Relaxed crystal structures

Tb2PtAl4Si2 (I4/mmm), relaxed in r2SCAN:
{"group": "I4/mmm", "cell": {"a": 4.18, "c": 19.435}, "sites": [["Tb", "4e", 0, 0, 0.1882], ["Pt", "2a", 0, 0, 0], ["Al", "8g", 0, 0.5, 0.0716], ["Si", "4e", 0, 0, 0.3394]]}

Tb2RhAl4Si2 (I4/mmm), relaxed in r2SCAN:
{"group": "I4/mmm", "cell": {"a": 4.152, "c": 19.496}, "sites": [["Tb", "4e", 0, 0, 0.1864], ["Rh", "2a", 0, 0, 0], ["Al", "8g", 0, 0.5, 0.0695], ["Si", "4e", 0, 0, 0.3387]]}

Tb2NiAl4Si2 (I4/mmm), relaxed in r2SCAN:
{"group": "I4/mmm", "cell": {"a": 4.097, "c": 19.224}, "sites": [["Tb", "4e", 0, 0, 0.1874], ["Ni", "2a", 0, 0, 0], ["Al", "8g", 0, 0.5, 0.0679], ["Si", "4e", 0, 0, 0.3407]]}

Er2RhAl4Ge2 (I4/mmm), relaxed in r2SCAN:
{"group": "I4/mmm", "cell": {"a": 4.162, "c": 19.425}, "sites": [["Er", "4e", 0, 0, 0.1851], ["Rh", "2a", 0, 0, 0], ["Al", "8g", 0, 0.5, 0.0691], ["Ge", "4e", 0, 0, 0.3348]]}

Er2CoAl4Ge2 (I4/mmm), relaxed in r2SCAN:
{"group": "I4/mmm", "cell": {"a": 4.088, "c": 19.288}, "sites": [["Er", "4e", 0, 0, 0.1843], ["Co", "2a", 0, 0, 0], ["Al", "8g", 0, 0.5, 0.0659], ["Ge", "4e", 0, 0, 0.3357]]}

La2RhAl4Si2 (I4/mmm), relaxed in r2SCAN:
{"group": "I4/mmm", "cell": {"a": 4.26, "c": 20.25}, "sites": [["La", "4e", 0, 0, 0.1848], ["Rh", "2a", 0, 0, 0], ["Al", "8g", 0, 0.5, 0.0658], ["Si", "4e", 0, 0, 0.3491]]}

Tb2RuAl4Si2 (I4/mmm), relaxed in r2SCAN:
{"group": "I4/mmm", "cell": {"a": 4.147, "c": 19.668}, "sites": [["Tb", "4e", 0, 0, 0.1858], ["Ru", "2a", 0, 0, 0], ["Al", "8g", 0, 0.5, 0.0689], ["Si", "4e", 0, 0, 0.3376]]}
